Relaxed surfaces of AgBiSeK4 (Imma)

Miller indices refer to the conventional cell with roughly a = 19.6 Å, b = 6.1 Å, c = 8.3 Å. A slab's termination, or an adsorbate's site, needn't be the most stable one. Unless it was free, the lattice is the bulk crystal's, which may come from another functional.

A (101) slab (8 Ag, 8 Bi, 32 K and 8 Se atoms), relaxed in r2SCAN+rVV10 with the first 22 atoms held:
56
Lattice="10.8863 0 0 -3.3216 11.5589 0 0 0 31.2694" pbc="T T F"
K 7.037 0.458 12.278
K 5.376 6.238 12.278
K 2.36 2.242 13.769
Bi -0.327 4.599 13.822
K 0.699 8.022 13.769
Bi -1.988 10.378 13.822
K 6.96 3.564 14.013
K 5.3 9.344 14.013
K 10.125 1.346 15.237
K 8.465 7.125 15.237
Se 7.15 0.49 15.635
Se 5.489 6.27 15.635
K 2.513 5.415 16.033
K 0.852 11.194 16.033
K 5.678 3.196 17.257
K 4.017 8.975 17.257
Bi 2.079 2.162 17.448
Bi 0.418 7.941 17.448
K -0.608 4.518 17.501
K -2.268 10.297 17.501
K 7.262 0.523 18.991
K 5.601 6.302 18.991
K -2.339 10.356 8.035
Se 0.612 11.315 8.341
K 9.394 4.296 8.394
K 5.989 2.058 8.928
K 0.635 8.353 9.322
Bi 7.955 7.082 9.522
K 5.089 9.319 9.511
Bi 9.482 1.129 9.593
K 2.148 1.967 9.666
K 2.15 5.343 11.454
K 0.614 11.081 11.482
Ag 10.054 2.884 11.689
Se 4.586 2.981 11.707
Ag -1.591 5.863 11.655
Se 2.996 8.561 11.723
Ag -2.446 8.716 11.669
Ag 7.509 11.545 11.728
Ag 1.808 6.774 19.542
Se 6.32 9.758 19.547
Ag 3.343 0.897 19.614
Se 8.052 3.779 19.562
Ag 2.584 3.876 19.581
Ag 0.876 9.604 19.601
K -0.398 1.417 19.815
K 8.703 7.238 19.787
K -0.396 4.793 21.604
Bi 3.157 5.631 21.677
Bi 1.362 11.237 21.747
K 4.228 9 21.758
K -2.205 9.966 21.947
K 6.649 4.702 22.342
K 3.245 2.464 22.875
Se 8.705 7.004 22.929
K 0.769 7.963 23.234

A (211) slab (12 Ag, 12 Bi, 48 K and 12 Se atoms), relaxed in r2SCAN+rVV10:
84
Lattice="10.8863 0 0 3.5039 20.7264 0 0 0 28.7015" pbc="T T F"
Ag 9.92 0.157 7.888
K 3.719 12.503 8.028
K 1.773 2.472 8.205
K 7.392 9.342 8.597
K 9.367 12.999 8.737
K 8.958 20.166 8.709
K 4.183 17.263 8.88
K 6.832 4.207 9.054
K 2.482 6.689 9.232
Bi 12.56 14.711 9.718
Bi 11.137 9.432 9.836
Se 6.325 12.163 9.799
Se 4.351 2.234 9.984
Bi 10.463 4.417 10.038
Ag 12.049 11.987 10.149
Se 7.095 17.888 10.074
Ag 9.77 1.769 10.205
Se 5.56 7.141 10.199
Bi 12.592 19.766 10.172
K 10.147 17.15 10.66
K 3.989 9.939 10.924
K 5.579 20.559 10.988
K 8.579 7.107 11.163
K 7.098 14.946 11.653
K 6.579 0.942 11.893
K 8.449 10.967 11.889
Ag 11.118 14.036 11.997
K 4.112 13.301 12.136
K 2.197 3.145 12.336
K 5.331 4.632 12.327
Ag 9.147 3.708 12.384
K 13.405 16.995 12.36
K 11.578 6.84 12.65
K 11.732 10.549 13.297
K 7.087 18.198 13.312
K 9.963 0.315 13.432
K 5.322 7.922 13.548
Bi 10.766 18.742 14.016
Ag 10.184 16.038 14.136
Bi 9.588 13.357 14.196
Se 4.728 15.961 14.256
Se 2.076 0.473 14.351
Se 2.927 5.712 14.445
Se 3.828 10.837 14.351
Bi 8.954 8.317 14.506
Ag 8.358 5.635 14.566
Bi 7.776 2.931 14.686
K 2.333 13.751 15.154
K 5.075 0.632 15.269
K 11.455 3.476 15.389
K 6.81 11.124 15.404
K 6.964 14.833 16.051
K 5.137 4.678 16.342
Ag 9.396 17.965 16.317
K 13.211 17.042 16.374
K 5.459 18.529 16.365
K 3.544 8.372 16.565
Ag 7.424 7.638 16.704
K 8.459 0.005 16.808
K 10.093 10.706 16.813
K 11.444 6.727 17.048
K 9.963 14.567 17.539
K 2.077 1.114 17.714
K 3.667 11.735 17.777
K 8.395 4.523 18.042
Bi 5.951 1.907 18.529
Se 12.982 14.533 18.503
Ag 8.773 19.904 18.496
Se 11.447 3.786 18.627
Ag 6.493 9.686 18.553
Bi 8.08 17.256 18.664
Se 3.304 19.439 18.718
Se 12.217 9.511 18.902
Bi 7.405 12.242 18.866
Bi 5.982 6.963 18.984
K 5.174 14.984 19.47
K 11.71 17.466 19.648
K 3.473 4.41 19.821
K 9.585 1.507 19.993
K 9.175 8.674 19.964
K 11.15 12.332 20.104
K 5.883 19.201 20.497
K 3.937 9.171 20.673
Ag 5.118 0.79 20.814

A (001) slab (12 Ag, 12 Bi, 48 K and 12 Se atoms), relaxed in r2SCAN+rVV10 with the first 32 atoms held:
84
Lattice="12.0267 0 0 0 19.0679 0 0 0 28.4901" pbc="T T F"
Ag 0 9.534 12.09
Ag 3.007 9.534 12.09
Ag 6.013 9.534 12.09
Ag 9.02 9.534 12.09
K 4.51 6.043 13.042
K 10.523 6.043 13.042
K 4.51 13.025 13.042
K 10.523 13.025 13.042
K 1.503 1.782 13.332
K 7.517 1.782 13.332
K 1.503 17.286 13.332
K 7.517 17.286 13.332
Bi 4.51 0 14.08
Bi 10.523 0 14.08
Se 1.503 4.767 14.245
Se 7.517 4.767 14.245
Se 1.503 14.301 14.245
Se 7.517 14.301 14.245
Bi 4.51 9.534 14.411
Bi 10.523 9.534 14.411
K 1.503 7.752 15.158
K 7.517 7.752 15.158
K 1.503 11.315 15.158
K 7.517 11.315 15.158
K 4.51 3.491 15.448
K 10.523 3.491 15.448
K 4.51 15.577 15.448
K 10.523 15.577 15.448
Ag 0 0 16.4
Ag 3.007 0 16.4
Ag 6.013 0 16.4
Ag 9.02 0 16.4
Ag 3.142 0 8.264
K 7.774 3.31 8.578
K 7.774 15.758 8.578
K 1.367 3.426 8.726
K 1.367 15.642 8.726
Ag 10.338 0 8.931
K 4.496 7.685 8.997
K 10.521 7.749 8.978
K 10.521 11.319 8.978
K 4.496 11.383 8.997
Bi 1.502 9.534 9.746
Bi 7.507 9.534 9.754
Bi 1.033 0 9.934
Bi 7.686 0 9.851
Se 10.527 4.852 9.944
Se 10.527 14.215 9.944
Se 4.452 4.765 9.993
Se 4.452 14.303 9.993
K 4.611 1.793 10.803
K 4.611 17.275 10.803
K 7.485 6.006 11.091
K 1.509 6.074 11.144
K 1.509 12.994 11.144
K 7.485 13.062 11.091
K 10.414 2.101 11.283
K 10.414 16.967 11.283
K 4.501 7.404 17.111
K 4.501 11.664 17.111
K 1.514 3.397 17.299
K 1.514 15.67 17.299
K 7.591 3.735 17.531
K 7.591 15.333 17.531
K 10.28 7.743 17.947
K 10.28 11.325 17.947
Se 10.742 4.743 18.434
Se 10.742 14.325 18.434
Bi 1.675 9.534 18.475
Se 4.408 4.703 18.575
Bi 7.155 9.534 18.627
Se 4.408 14.365 18.575
Bi 1.508 0 18.746
Bi 7.532 0 18.732
K 4.516 1.777 19.464
K 10.549 1.848 19.468
Ag 4.521 9.534 19.454
K 10.549 17.22 19.468
K 4.516 17.291 19.464
K 1.522 6.035 19.691
K 1.522 13.032 19.691
K 6.417 6.541 20.301
K 6.417 12.527 20.301
Ag 2.304 9.534 21.062

A (112) slab (6 Ag, 6 Bi, 24 K and 6 Se atoms), relaxed in r2SCAN+rVV10 with the first 18 atoms held:
42
Lattice="10.8863 0 0 -4.152 13.1755 0 0 0 26.4364" pbc="T T F"
K 3.19 1.749 11.225
K 8.169 7.703 11.302
K -1.133 10.883 11.503
Bi 4.57 8.647 11.765
Ag 0 0 12.495
Se 5.443 0 12.495
Bi 2.164 4.529 13.224
K 7.868 2.293 13.486
K -1.435 5.473 13.687
K 3.544 11.427 13.764
K 1.73 7.984 14.027
Ag 0.83 2.32 14.217
Se -1.246 8.908 14.217
K 6.665 9.832 14.407
K 4.851 6.389 14.671
K -1.056 12.343 14.748
K 4.68 2.348 14.949
Bi 10.383 0.111 15.211
K -2.82 10.415 7.843
K 8.535 6.206 8.21
Se -0.504 8.702 9.134
Ag 5.441 8.404 9.157
Bi -3.773 13.115 9.726
K 2.126 10.623 9.919
K 7.799 1.089 10.258
K 1.689 6.862 10.367
Ag 5.88 10.89 10.749
K 0.016 3.18 10.802
Se 8.083 4.367 10.773
K 5.147 5.172 11.223
Se 7.067 4.524 15.719
Ag 1.518 4.611 15.924
Bi 3.967 9.105 16.539
K -1.937 6.934 16.904
K 9.352 2.987 17.143
Ag 2.331 7.03 17.249
K 0.498 10.103 17.186
Se 4.705 0.17 17.3
K 3.538 12.482 17.567
K 1.91 1.389 17.903
K 4.709 4.655 18.106
Bi 0.972 5.031 18.569
